Relaxed surfaces of KLi2Al3AsP3 (Imm2)

Miller indices refer to the conventional cell with roughly a = 4.0 Å, b = 4.0 Å, c = 25.1 Å. A slab's termination, or an adsorbate's site, needn't be the most stable one. Unless it was free, the lattice is the bulk crystal's, which may come from another functional.

A (001) slab (6 Al, 2 As, 2 K, 4 Li and 6 P atoms), relaxed in r2SCAN+rVV10 with the first 6 atoms held:
20
Lattice="5.642 0 0 0.0442 5.6418 0 0 0 28.1077" pbc="T T F"
P 0 0 12.638
P 2.843 2.821 12.638
Al 4.243 1.41 13.995
Al 1.444 4.231 13.995
P 2.821 0 15.347
P 0.022 2.821 15.347
K 0 0 8.2
P 2.821 0 9.848
P 0.022 2.821 9.848
Li 4.227 1.426 11.021
Li 1.459 4.216 11.021
Al 1.437 1.426 11.151
Al 4.25 4.216 11.151
Al 1.437 1.394 16.853
Li 4.235 1.403 16.943
Li 1.451 4.239 16.943
Al 4.249 4.248 16.853
As 0 0 18.263
As 2.843 2.821 18.262
K 0.022 2.821 19.9

A (010) slab (18 Al, 6 As, 6 K, 12 Li and 18 P atoms), relaxed in r2SCAN+rVV10 with the first 20 atoms held:
60
Lattice="4.0051 0 0 0 25.0954 0 0 0 25.4946" pbc="T T F"
K 0 0.021 11.754
Li 2.003 3.399 11.754
P 0 5.002 11.754
Al 2.003 6.354 11.754
Li 2.003 9.328 11.754
P 0 10.5 11.754
As 0 14.631 11.754
Al 2.003 16.049 11.754
P 0 20.259 11.754
Al 2.003 21.739 11.754
As 2.003 2.083 13.741
Al 0 3.502 13.741
P 2.003 7.711 13.741
Al 0 9.191 13.741
K 2.003 12.569 13.741
Li 0 15.947 13.741
P 2.003 17.55 13.741
Al 0 18.901 13.741
Li 0 21.876 13.741
P 2.003 23.048 13.741
Li 2.003 9.947 6.539
Li 2.003 4.247 7.215
As 0 15.009 7.155
P 0 9.086 7.481
P 0 5.654 7.583
Al 2.003 16.133 7.725
Al 2.003 7.183 7.763
P 0 20.206 7.785
K 0 0.288 8.235
Al 2.003 21.294 8.335
As 2.003 2.598 9.274
Al 0 4.045 9.37
Li 0 15.782 9.603
Al 0 9.011 9.848
K 2.003 12.493 9.776
P 2.003 17.532 9.756
Al 0 18.9 9.778
P 2.003 23.114 9.766
Li 0 21.925 9.865
P 2.003 7.748 10.008
P 0 20.296 15.487
Li 2.003 9.377 15.629
Al 2.003 21.559 15.647
P 0 4.985 15.739
Al 2.003 6.352 15.716
P 0 10.566 15.728
K 0 25.041 15.719
Li 2.003 3.234 15.891
Al 2.003 16.592 16.124
As 0 15.146 16.22
Al 0 8.746 17.16
K 2.003 12.836 17.26
P 2.003 7.658 17.71
Al 0 19.731 17.732
Al 0 3.585 17.77
P 2.003 18.202 17.912
P 2.003 21.634 18.014
As 2.003 2.462 18.34
Li 0 16.794 18.279
Li 0 22.495 18.956

A (001) slab (3 Al, 1 As, 1 K, 2 Li and 3 P atoms), relaxed in r2SCAN+rVV10 with the first 4 atoms held:
10
Lattice="3.9738 0 0 0 4.0051 0 0 0 26.046" pbc="T T F"
Li 1.987 0 11.021
Al 0 2.003 11.158
P 0 0 12.638
Al 1.987 0 13.995
K 0 0 8.058
P 1.987 2.003 9.788
P 1.987 2.003 15.297
Li 1.987 0 16.893
Al 0 2.003 16.892
As 0 0 18.303

A (013) slab (9 Al, 3 As, 3 K, 6 Li and 9 P atoms), relaxed in r2SCAN+rVV10 with the first 14 atoms held:
30
Lattice="4.0051 0 0 2.0026 13.8916 0 0 0 27.0188" pbc="T T F"
Al 2.003 0.379 11.369
P 4.005 9.634 11.372
P 2.003 12.933 12.005
Li 2.003 8.186 12.06
P 2.003 2.413 12.603
Li 4.005 1.355 13.106
K 4.005 5.135 13.509
Al 4.005 9.131 13.811
As 2.003 7.85 14.419
Al 2.003 12.56 14.382
Al 2.003 2.084 14.959
P 4.005 11.339 14.962
P 4.005 0.747 15.594
Li 2.003 9.891 15.649
P 2.003 11.263 8.446
Al 4.005 12.512 8.472
P 2.003 0.839 9.055
Li 2.003 13.721 9.543
K 4.005 3.391 9.965
As 2.003 6.301 10.128
Al 4.005 7.553 10.151
Al 2.003 10.899 10.765
P 2.003 4.082 16.061
Li 4.005 3.221 16.855
K 4.005 6.679 16.947
Al 4.005 10.882 17.486
Al 2.003 13.665 17.65
As 2.003 9.651 18.152
P 4.005 13.039 18.707
Li 2.003 11.589 19.703

A (103) slab (9 Al, 3 As, 3 K, 6 Li and 9 P atoms), relaxed in r2SCAN+rVV10 with the first 14 atoms held:
30
Lattice="3.9738 0 0 -1.9869 13.9118 0 0 0 27.107" pbc="T T F"
Li 1.987 1.175 11.392
P 1.987 5.941 11.454
P 0 2.633 12.091
Al 0 7.294 12.102
Al 1.987 3.857 12.677
P 0 13.164 12.693
Al 0 0.433 13.258
K 1.987 10.433 13.605
Li 1.987 6.522 13.953
As 0 7.709 14.521
Li 0 13.357 15.005
P 1.987 4.211 15.067
P 0 0.903 15.703
Al 0 5.565 15.715
Li 1.987 2.804 7.405
P 0 4.286 8.351
P 1.987 0.99 8.986
Al 1.987 4.847 9.446
Al 0 2.138 9.571
Li 1.987 8.315 9.993
K 1.987 12.069 10.123
As 0 9.382 10.935
Al 1.987 2.168 16.314
P 0 11.567 16.872
Al 1.987 12.714 16.895
K 1.987 8.685 17.185
Li 1.987 4.945 17.523
As 0 6.086 18.129
P 1.987 2.5 18.635
Al 0 3.762 18.672
